Relaxed structures from a DFT study of Ni substituting for Si at the (111) twin boundary in MnP-type NiSi

They can include metastable forms and reference structures, such as a clean host or a free molecule. Learned potentials proposed many of the starting structures, and made any amorphous part.

A periodic cell (121 Ni and 119 Si atoms), relaxed in r2SCAN with the first 42 atoms held:
240
Lattice="10.3848 6.2326 0 -7.9396 6.2326 0 0 0 25.4229" pbc="T T T"
Ni 0.103 1.314 0
Ni -0.793 5.013 0
Ni 5.316 5.013 0
Ni -1.729 7.547 0
Ni 4.38 7.547 0
Ni 3.484 11.246 0
Si -4.029 7.242 1.133
Si 2.079 7.241 1.133
Si 8.188 7.241 1.133
Ni 2.18 2.553 1.3
Si -0.035 3.245 1.3
Si -2.482 4.264 1.333
Si 3.626 4.264 1.333
Ni 0.349 8.785 1.3
Ni 6.457 8.785 1.3
Si -1.867 9.478 1.3
Si 4.241 9.478 1.3
Si 1.794 10.497 1.333
Ni -4.705 5.041 1.553
Ni 1.403 5.041 1.553
Ni 7.512 5.041 1.553
Si -6.441 6.582 1.653
Si -0.333 6.581 1.653
Si 5.776 6.581 1.653
Si -6.441 6.582 23.769
Si -0.333 6.581 23.769
Si 5.776 6.581 23.769
Ni -4.705 5.041 23.87
Ni 1.403 5.041 23.87
Ni 7.512 5.041 23.87
Ni 2.18 2.553 24.123
Si -0.035 3.245 24.123
Si -2.482 4.264 24.09
Si 3.626 4.264 24.09
Ni 0.349 8.785 24.123
Ni 6.457 8.785 24.123
Si -1.867 9.478 24.123
Si 4.241 9.478 24.123
Si 1.794 10.497 24.09
Si -4.029 7.242 24.29
Si 2.079 7.241 24.29
Si 8.188 7.241 24.29
Ni -2.555 6.248 2.487
Ni 3.553 6.246 2.488
Ni 9.663 6.247 2.483
Ni -1.697 2.528 2.755
Ni -3.529 8.761 2.758
Ni 2.579 8.76 2.756
Si 2.135 2.177 3.504
Si 0.304 8.409 3.504
Si 6.41 8.409 3.501
Ni 0.423 3.697 3.675
Ni -1.408 9.928 3.673
Ni 4.699 9.929 3.672
Si -4.291 5.479 3.811
Si 1.817 5.48 3.81
Si 7.924 5.482 3.806
Si -1.827 4.498 3.888
Si 4.283 4.499 3.895
Si 2.449 10.731 3.888
Ni -6.523 6.243 4.002
Ni -0.416 6.244 4.005
Ni 5.693 6.243 4.001
Si -0.304 1.537 4.245
Si 3.97 7.769 4.248
Si -2.139 7.769 4.252
Ni -4.394 7.478 4.991
Ni 1.714 7.476 4.991
Ni 7.824 7.483 4.985
Ni -3.543 3.737 5.239
Ni 2.565 3.74 5.243
Ni 0.729 9.974 5.242
Si 0.309 3.431 5.961
Si -1.529 9.664 5.963
Si 4.583 9.668 5.959
Ni -1.399 4.958 6.176
Ni 4.705 4.962 6.192
Ni 2.875 11.197 6.172
Si -6.109 6.725 6.324
Si -0.004 6.72 6.323
Si 6.096 6.737 6.312
Si -3.659 5.727 6.391
Si 2.453 5.73 6.398
Si 8.562 5.738 6.379
Ni -0.425 1.262 6.533
Ni -2.262 7.494 6.539
Ni 3.843 7.5 6.534
Si 3.965 2.79 6.747
Si 2.135 9.027 6.748
Si -2.14 2.787 6.752
Ni 1.706 2.478 7.469
Ni -0.12 8.716 7.468
Ni 5.987 8.726 7.468
Ni -5.379 4.982 7.726
Ni 0.747 4.967 7.733
Ni 6.848 4.993 7.696
Si -1.52 4.678 8.456
Si 4.587 4.656 8.495
Si 2.749 10.918 8.456
Ni -3.238 6.207 8.702
Ni 2.858 6.211 8.705
Ni 8.971 6.214 8.696
Si -0.002 1.718 8.816
Si -1.855 7.983 8.838
Si 4.271 7.954 8.816
Si -5.463 6.978 8.936
Si 0.63 6.973 8.885
Si 6.738 6.981 8.893
Ni -2.256 2.522 9.043
Ni 3.868 2.5 8.987
Ni 2.019 8.765 9.031
Si 2.185 4.014 9.229
Si -3.962 4.052 9.209
Si 0.29 10.281 9.202
Ni -0.118 3.69 9.943
Ni 4.144 9.929 9.944
Ni 6.021 3.721 9.961
Ni -7.211 6.198 10.22
Ni -1.092 6.175 10.208
Ni 5 6.213 10.205
Si -3.331 5.865 11.046
Si 2.797 5.869 11.054
Si 8.903 5.884 11.05
Ni 1.062 7.404 11.132
Ni -5.063 7.412 11.242
Ni 7.158 7.431 11.182
Si 0.654 1.96 11.343
Si -1.139 8.148 11.275
Si -1.776 2.986 11.41
Ni -4.008 3.662 11.407
Ni 2.097 3.667 11.429
Si 4.913 8.194 11.378
Si 2.482 9.225 11.408
Ni 0.296 9.909 11.399
Si 6.506 5.282 11.528
Si -5.737 5.204 11.577
Si 0.379 5.205 11.577
Ni -1.009 1.22 12.712
Si 3.785 2.803 12.712
Ni -1.907 4.884 12.71
Ni 4.145 5.077 12.712
Ni -2.756 7.307 12.711
Ni 3.213 7.482 12.712
Ni -1.946 9.654 12.711
Ni 2.357 11.163 12.711
Si -5.738 5.205 13.846
Si 0.379 5.205 13.847
Si 6.505 5.282 13.896
Si -1.777 2.987 14.012
Ni -4.008 3.662 14.016
Ni 2.097 3.665 13.997
Si 4.913 8.193 14.045
Si 2.482 9.226 14.015
Ni 0.295 9.908 14.024
Si 0.654 1.958 14.08
Si -1.14 8.147 14.147
Ni -5.062 7.412 14.183
Ni 7.158 7.431 14.241
Ni 1.062 7.404 14.291
Si -3.33 5.865 14.376
Si 2.796 5.869 14.369
Si 8.903 5.884 14.372
Ni -7.212 6.198 15.206
Ni -1.092 6.175 15.215
Ni 4.999 6.213 15.218
Ni -0.118 3.689 15.48
Ni 6.022 3.722 15.462
Ni 4.144 9.93 15.479
Si 2.184 4.015 16.196
Si -3.963 4.052 16.214
Si 0.288 10.281 16.222
Ni -2.256 2.523 16.378
Ni 3.866 2.501 16.434
Ni 2.018 8.766 16.39
Si -5.464 6.979 16.489
Si 0.629 6.974 16.538
Si 6.737 6.981 16.529
Si -0.003 1.718 16.608
Si -1.857 7.984 16.585
Si 4.269 7.954 16.607
Ni -3.239 6.208 16.72
Ni 2.857 6.211 16.718
Ni 8.97 6.214 16.727
Si 4.587 4.656 16.927
Si -1.521 4.678 16.966
Si 2.748 10.917 16.967
Ni -5.379 4.983 17.698
Ni 0.746 4.968 17.691
Ni 6.848 4.994 17.728
Ni 1.705 2.478 17.956
Ni -0.121 8.715 17.956
Ni 5.987 8.726 17.955
Si -2.141 2.787 18.67
Si 3.965 2.79 18.674
Si 2.135 9.027 18.674
Ni -0.426 1.262 18.891
Ni -2.263 7.495 18.884
Ni 3.842 7.5 18.889
Si -3.659 5.727 19.031
Si 2.453 5.73 19.024
Si 8.563 5.738 19.043
Si -6.11 6.725 19.1
Si -0.005 6.721 19.101
Si 6.095 6.737 19.11
Ni -1.4 4.959 19.247
Ni 4.705 4.963 19.231
Ni 2.875 11.196 19.251
Si 0.308 3.432 19.463
Si -1.53 9.664 19.461
Si 4.582 9.668 19.465
Ni -3.543 3.738 20.183
Ni 2.565 3.741 20.179
Ni 0.729 9.975 20.18
Ni -4.394 7.478 20.432
Ni 1.713 7.475 20.432
Ni 7.824 7.483 20.437
Si -0.304 1.537 21.178
Si -2.139 7.769 21.172
Si 3.97 7.769 21.175
Ni -6.523 6.243 21.421
Ni -0.415 6.243 21.418
Ni 5.693 6.243 21.421
Si -1.826 4.498 21.535
Si 4.284 4.499 21.528
Si 2.45 10.731 21.534
Si -4.29 5.479 21.613
Si 1.817 5.48 21.613
Si 7.924 5.481 21.617
Ni 0.423 3.696 21.751
Ni -1.408 9.927 21.751
Ni 4.7 9.928 21.752
Si 2.135 2.177 21.919
Si 0.304 8.409 21.919
Si 6.41 8.409 21.922
Ni -1.698 2.528 22.668
Ni -3.53 8.761 22.665
Ni 2.579 8.76 22.667
Ni -2.554 6.248 22.936
Ni 3.553 6.246 22.935
Ni 9.663 6.247 22.939

A periodic cell (120 Ni and 120 Si atoms), relaxed in r2SCAN with the first 42 atoms held:
240
Lattice="10.3848 6.2326 0 -7.9396 6.2326 0 0 0 25.4229" pbc="T T T"
Ni 0.103 1.314 0
Ni -0.793 5.013 0
Ni 5.316 5.013 0
Ni -1.729 7.547 0
Ni 4.38 7.547 0
Ni 3.484 11.246 0
Si -4.029 7.242 1.133
Si 2.079 7.241 1.133
Si 8.188 7.241 1.133
Ni 2.18 2.553 1.3
Si -0.035 3.245 1.3
Si -2.482 4.264 1.333
Si 3.626 4.264 1.333
Ni 0.349 8.785 1.3
Ni 6.457 8.785 1.3
Si -1.867 9.478 1.3
Si 4.241 9.478 1.3
Si 1.794 10.497 1.333
Ni -4.705 5.041 1.553
Ni 1.403 5.041 1.553
Ni 7.512 5.041 1.553
Si -6.441 6.582 1.653
Si -0.333 6.581 1.653
Si 5.776 6.581 1.653
Si -6.441 6.582 23.769
Si -0.333 6.581 23.769
Si 5.776 6.581 23.769
Ni -4.705 5.041 23.87
Ni 1.403 5.041 23.87
Ni 7.512 5.041 23.87
Ni 2.18 2.553 24.123
Si -0.035 3.245 24.123
Si -2.482 4.264 24.09
Si 3.626 4.264 24.09
Ni 0.349 8.785 24.123
Ni 6.457 8.785 24.123
Si -1.867 9.478 24.123
Si 4.241 9.478 24.123
Si 1.794 10.497 24.09
Si -4.029 7.242 24.29
Si 2.079 7.241 24.29
Si 8.188 7.241 24.29
Ni -2.554 6.249 2.482
Ni 3.554 6.246 2.485
Ni 9.663 6.246 2.481
Ni -1.697 2.525 2.751
Ni -3.528 8.76 2.757
Ni 2.58 8.759 2.753
Si 2.137 2.176 3.501
Si 0.305 8.407 3.499
Si 6.411 8.406 3.495
Ni 0.424 3.696 3.668
Ni -1.406 9.926 3.667
Ni 4.702 9.928 3.664
Si -4.29 5.481 3.804
Si 1.82 5.477 3.805
Si 7.926 5.477 3.802
Si -1.826 4.498 3.874
Si 4.285 4.497 3.892
Si 2.452 10.73 3.882
Ni -6.521 6.242 3.997
Ni -0.413 6.242 3.995
Ni 5.695 6.241 3.997
Si -0.302 1.535 4.239
Si -2.136 7.769 4.246
Si 3.974 7.769 4.242
Ni -4.392 7.477 4.987
Ni 1.72 7.474 4.977
Ni 7.827 7.476 4.974
Ni -3.544 3.737 5.223
Ni 2.566 3.738 5.236
Ni 0.731 9.971 5.232
Si 4.584 9.668 5.948
Si 0.31 3.433 5.952
Si -1.526 9.67 5.956
Ni -1.396 4.962 6.145
Ni 4.705 4.963 6.189
Ni 2.876 11.196 6.162
Si -6.111 6.724 6.313
Si -0.003 6.728 6.306
Si 6.101 6.73 6.304
Si -3.654 5.723 6.384
Si 2.453 5.73 6.388
Si 8.564 5.73 6.378
Ni -0.429 1.258 6.525
Ni -2.263 7.496 6.529
Ni 3.847 7.499 6.526
Si -2.138 2.787 6.72
Si 3.967 2.795 6.739
Si 2.141 9.027 6.729
Ni 1.704 2.482 7.456
Ni -0.115 8.724 7.459
Ni 5.99 8.724 7.452
Ni -5.378 4.973 7.714
Ni 0.742 4.973 7.722
Ni 6.853 4.985 7.701
Si -1.536 4.653 8.408
Si 2.744 10.914 8.447
Si 4.604 4.651 8.497
Ni -3.243 6.208 8.696
Ni 2.878 6.213 8.683
Ni 8.965 6.206 8.7
Si -0.001 1.713 8.807
Si 0.665 6.985 8.844
Si -1.866 8.004 8.805
Si 4.282 7.968 8.814
Si -5.471 6.975 8.885
Si 6.737 6.985 8.86
Ni -2.243 2.527 8.997
Ni 3.87 2.503 8.977
Ni 2.042 8.761 9.008
Si -3.965 4.044 9.203
Si 2.19 4.026 9.206
Si 0.295 10.267 9.219
Ni -0.117 3.687 9.921
Ni 6.014 3.732 10.013
Ni 4.131 9.936 9.958
Ni -1.046 6.124 10.096
Ni -7.21 6.19 10.2
Ni 4.995 6.225 10.198
Si -3.298 5.881 11.036
Si 2.804 5.863 11.041
Si 8.914 5.888 11.049
Ni 1.07 7.403 11.114
Ni 7.193 7.491 11.081
Ni -5.05 7.399 11.151
Si -1.128 8.048 11.166
Si 0.651 1.951 11.323
Si -1.766 3.012 11.401
Ni -4.004 3.686 11.406
Ni 2.059 3.687 11.402
Si 4.925 8.212 11.376
Si 2.443 9.22 11.407
Ni 0.172 9.911 11.448
Si -5.734 5.22 11.577
Si 0.35 5.208 11.576
Si 6.518 5.409 11.555
Ni -1 1.231 12.712
Si 3.558 2.69 12.712
Ni -1.923 4.908 12.711
Ni 4.181 4.926 12.71
Ni -2.75 7.387 12.711
Ni 3.233 7.453 12.712
Si -2.036 9.585 12.71
Ni 2.331 11.143 12.711
Si -5.734 5.22 13.845
Si 0.351 5.209 13.848
Si 6.517 5.408 13.868
Si -1.766 3.012 14.021
Ni -4.005 3.685 14.017
Ni 2.059 3.687 14.022
Si 4.925 8.211 14.047
Si 2.442 9.22 14.016
Ni 0.17 9.91 13.974
Si 0.652 1.95 14.1
Ni -5.05 7.399 14.273
Ni 1.07 7.403 14.309
Ni 7.193 7.49 14.342
Si -1.129 8.048 14.256
Si -3.297 5.881 14.386
Si 2.805 5.862 14.382
Si 8.914 5.887 14.373
Ni -7.21 6.19 15.224
Ni 4.994 6.225 15.226
Ni -1.046 6.124 15.328
Ni 6.015 3.731 15.412
Ni -0.117 3.687 15.502
Ni 4.131 9.935 15.465
Si -3.966 4.043 16.22
Si 2.19 4.027 16.217
Si 0.295 10.266 16.203
Ni -2.244 2.527 16.424
Ni 3.869 2.504 16.444
Ni 2.042 8.762 16.413
Si -5.472 6.976 16.538
Si -0.002 1.712 16.616
Si 0.664 6.986 16.578
Si 6.736 6.985 16.563
Si -1.867 8.003 16.618
Si 4.281 7.968 16.61
Ni -3.244 6.208 16.727
Ni 2.877 6.213 16.74
Ni 8.964 6.207 16.722
Si 4.604 4.651 16.926
Si -1.536 4.653 17.015
Si 2.744 10.913 16.976
Ni -5.378 4.974 17.709
Ni 0.742 4.974 17.701
Ni 6.853 4.985 17.722
Ni 1.703 2.482 17.967
Ni -0.115 8.724 17.964
Ni 5.99 8.724 17.972
Si -2.138 2.787 18.702
Si 3.967 2.795 18.683
Si 2.141 9.027 18.693
Ni -0.429 1.258 18.898
Ni -2.264 7.497 18.894
Ni 3.847 7.499 18.897
Si -3.654 5.723 19.039
Si 2.453 5.73 19.035
Si 8.565 5.729 19.044
Si -6.112 6.724 19.11
Si -0.004 6.728 19.118
Si 6.101 6.73 19.119
Ni 4.705 4.963 19.234
Ni -1.396 4.963 19.277
Ni 2.876 11.196 19.26
Si 0.309 3.434 19.472
Si -1.526 9.67 19.467
Si 4.584 9.668 19.476
Ni -3.544 3.737 20.199
Ni 2.565 3.739 20.186
Ni 0.731 9.971 20.19
Ni -4.392 7.477 20.436
Ni 1.72 7.474 20.446
Ni 7.827 7.476 20.449
Si -0.303 1.535 21.183
Si -2.136 7.769 21.177
Si 3.974 7.769 21.181
Ni -6.521 6.242 21.426
Ni -0.413 6.242 21.427
Ni 5.695 6.241 21.425
Si -1.826 4.499 21.549
Si 4.285 4.498 21.53
Si 2.452 10.73 21.54
Si -4.29 5.481 21.619
Si 1.819 5.476 21.618
Si 7.926 5.477 21.622
Ni 0.424 3.695 21.756
Ni -1.407 9.927 21.756
Ni 4.702 9.928 21.76
Si 2.137 2.176 21.922
Si 0.305 8.407 21.924
Si 6.411 8.405 21.927
Ni -1.698 2.526 22.671
Ni -3.529 8.76 22.667
Ni 2.58 8.759 22.67
Ni -2.554 6.249 22.941
Ni 3.554 6.246 22.938
Ni 9.663 6.246 22.941

A periodic cell (121 Ni and 119 Si atoms), relaxed in r2SCAN with the first 42 atoms held:
240
Lattice="10.3848 6.2326 0 -7.9396 6.2326 0 0 0 25.4229" pbc="T T T"
Ni 0.103 1.314 0
Ni -0.793 5.013 0
Ni 5.316 5.013 0
Ni -1.729 7.547 0
Ni 4.38 7.547 0
Ni 3.484 11.246 0
Si -4.029 7.242 1.133
Si 2.079 7.241 1.133
Si 8.188 7.241 1.133
Ni 2.18 2.553 1.3
Si -0.035 3.245 1.3
Si -2.482 4.264 1.333
Si 3.626 4.264 1.333
Ni 0.349 8.785 1.3
Ni 6.457 8.785 1.3
Si -1.867 9.478 1.3
Si 4.241 9.478 1.3
Si 1.794 10.497 1.333
Ni -4.705 5.041 1.553
Ni 1.403 5.041 1.553
Ni 7.512 5.041 1.553
Si -6.441 6.582 1.653
Si -0.333 6.581 1.653
Si 5.776 6.581 1.653
Si -6.441 6.582 23.769
Si -0.333 6.581 23.769
Si 5.776 6.581 23.769
Ni -4.705 5.041 23.87
Ni 1.403 5.041 23.87
Ni 7.512 5.041 23.87
Ni 2.18 2.553 24.123
Si -0.035 3.245 24.123
Si -2.482 4.264 24.09
Si 3.626 4.264 24.09
Ni 0.349 8.785 24.123
Ni 6.457 8.785 24.123
Si -1.867 9.478 24.123
Si 4.241 9.478 24.123
Si 1.794 10.497 24.09
Si -4.029 7.242 24.29
Si 2.079 7.241 24.29
Si 8.188 7.241 24.29
Ni -2.554 6.248 2.487
Ni 3.555 6.246 2.479
Ni 9.659 6.246 2.494
Ni -1.697 2.528 2.759
Ni -3.528 8.759 2.761
Ni 2.575 8.764 2.752
Si 2.136 2.173 3.505
Si 0.297 8.416 3.503
Si 6.415 8.414 3.504
Ni 0.423 3.694 3.677
Ni -1.415 9.93 3.69
Ni 4.702 9.938 3.664
Si -4.288 5.484 3.813
Si 1.815 5.48 3.802
Si 7.923 5.477 3.815
Si -1.822 4.501 3.892
Si 4.281 4.5 3.888
Si 2.449 10.73 3.899
Ni -6.523 6.244 4.008
Ni -0.416 6.247 4.004
Ni 5.692 6.246 4.001
Si 3.973 7.779 4.225
Si -0.303 1.539 4.256
Si -2.139 7.767 4.259
Ni -4.393 7.476 4.998
Ni 1.709 7.484 4.982
Ni 7.827 7.477 4.99
Ni -3.537 3.744 5.243
Ni 2.57 3.729 5.239
Ni 0.731 9.97 5.256
Si 0.319 3.431 5.973
Si -1.524 9.657 5.983
Si 4.584 9.669 5.95
Ni -1.394 4.965 6.184
Ni 4.706 4.957 6.176
Ni 2.878 11.194 6.188
Si 2.443 5.731 6.337
Si -6.114 6.741 6.337
Si -0.003 6.733 6.333
Si 6.108 6.724 6.316
Si -3.655 5.729 6.402
Si 8.559 5.731 6.4
Ni -0.423 1.264 6.544
Ni 3.862 7.505 6.485
Ni -2.259 7.488 6.552
Si -2.13 2.799 6.753
Si 3.961 2.78 6.773
Si 2.135 9.008 6.759
Ni 1.714 2.503 7.514
Ni -0.128 8.709 7.505
Ni 6 8.725 7.454
Ni -5.373 4.976 7.725
Ni 0.734 4.979 7.72
Ni 6.841 4.978 7.737
Si -1.503 4.694 8.486
Si 4.566 4.661 8.458
Ni 2.872 6.227 8.517
Si 2.764 10.898 8.472
Ni -3.246 6.191 8.728
Ni 8.997 6.205 8.703
Si 0.006 1.726 8.841
Si 4.278 7.926 8.795
Si -5.474 6.975 8.92
Si 6.792 6.997 8.871
Si -1.834 7.919 8.85
Ni -2.233 2.533 9.04
Si 0.667 6.945 8.969
Ni 2.031 8.739 9.045
Ni 3.836 2.538 9.072
Si -3.97 4.026 9.216
Si 0.33 10.274 9.23
Si 2.175 4.177 9.293
Ni 5.995 3.676 9.941
Ni -0.114 3.7 9.98
Ni 4.146 9.892 9.95
Ni 5.108 6.17 10.083
Ni -7.211 6.19 10.233
Ni -1.089 6.177 10.287
Ni 2.823 5.888 10.939
Si -3.326 5.822 11.073
Si 8.876 5.882 11.055
Ni -5.042 7.372 11.175
Ni 7.154 7.414 11.167
Ni 0.977 7.503 11.207
Si 4.862 8.057 11.329
Si 0.657 1.935 11.379
Si -1.801 2.985 11.41
Si 4.336 3.004 11.435
Ni -4.055 3.601 11.409
Ni 2.135 3.565 11.43
Si -1.19 8.207 11.384
Si 2.486 9.194 11.425
Ni 0.255 9.939 11.441
Si 0.64 5.279 11.501
Si -5.737 5.178 11.574
Si 6.437 5.217 11.57
Ni -1.041 1.208 12.709
Ni -1.929 4.906 12.717
Ni -2.865 7.426 12.709
Ni 2.344 11.148 12.706
Ni 4.23 4.878 12.828
Ni 3.227 7.462 12.765
Si -5.744 5.201 13.843
Si 0.344 5.198 13.781
Si 6.479 5.207 13.841
Si 0.653 1.952 14.034
Si 4.317 2.942 14.026
Si -1.785 2.976 14.001
Ni -3.999 3.672 14.017
Ni 2.098 3.66 14.011
Si -1.174 8.186 14.039
Si 4.934 8.212 14.025
Si 2.489 9.223 14.018
Ni 0.271 9.9 14.022
Ni 1.038 7.41 14.236
Ni 7.146 7.415 14.24
Si 2.755 5.857 14.346
Ni -5.069 7.4 14.259
Si -3.324 5.869 14.366
Si 8.884 5.875 14.36
Ni -7.215 6.207 15.196
Ni -1.096 6.201 15.182
Ni 4.985 6.217 15.173
Ni -0.123 3.697 15.458
Ni 5.976 3.692 15.47
Ni 4.151 9.935 15.485
Si -3.966 4.047 16.218
Si 2.142 4.047 16.21
Si 0.307 10.283 16.218
Ni -2.258 2.525 16.37
Ni 3.853 2.523 16.384
Ni 2.016 8.763 16.374
Si -5.479 6.972 16.519
Si 0.63 6.973 16.506
Si 6.73 6.972 16.5
Si -0.006 1.726 16.596
Si -1.834 7.95 16.595
Si 4.269 7.954 16.596
Ni -3.244 6.21 16.713
Ni 2.857 6.212 16.71
Ni 8.967 6.214 16.71
Si -1.519 4.684 16.949
Si 4.582 4.693 16.95
Si 2.751 10.923 16.963
Ni -5.376 4.979 17.709
Ni 0.731 4.979 17.697
Ni 6.836 4.98 17.701
Ni -0.122 8.715 17.949
Ni 5.987 8.712 17.95
Ni 1.711 2.483 17.951
Si -2.137 2.791 18.659
Si 3.969 2.792 18.669
Si 2.137 9.022 18.665
Ni -0.43 1.261 18.883
Ni -2.261 7.495 18.883
Ni 3.847 7.493 18.884
Si -3.655 5.731 19.029
Si 2.451 5.729 19.025
Si 8.561 5.729 19.025
Si -6.115 6.727 19.107
Si -0.007 6.726 19.101
Si 6.101 6.725 19.1
Ni -1.4 4.96 19.241
Ni 4.706 4.962 19.242
Ni 2.877 11.192 19.249
Si 0.307 3.431 19.46
Si -1.525 9.664 19.462
Si 4.583 9.66 19.463
Ni -3.542 3.738 20.174
Ni 2.566 3.739 20.18
Ni 0.734 9.971 20.177
Ni -4.392 7.478 20.432
Ni 1.714 7.477 20.428
Ni 7.821 7.478 20.424
Si -0.307 1.534 21.172
Si -2.136 7.768 21.173
Si 3.97 7.767 21.174
Ni -6.522 6.242 21.421
Ni -0.414 6.242 21.419
Ni 5.694 6.242 21.419
Si -1.826 4.497 21.53
Si 4.283 4.498 21.532
Si 2.451 10.73 21.534
Si -4.291 5.478 21.612
Si 1.818 5.479 21.612
Si 7.926 5.481 21.611
Ni 0.423 3.694 21.748
Ni -1.406 9.927 21.751
Ni 4.701 9.926 21.75
Si 2.135 2.176 21.92
Si 0.306 8.408 21.918
Si 6.414 8.409 21.918
Ni -1.698 2.527 22.665
Ni -3.529 8.76 22.665
Ni 2.579 8.759 22.666
Ni -2.555 6.246 22.933
Ni 3.553 6.246 22.935
Ni 9.662 6.246 22.935
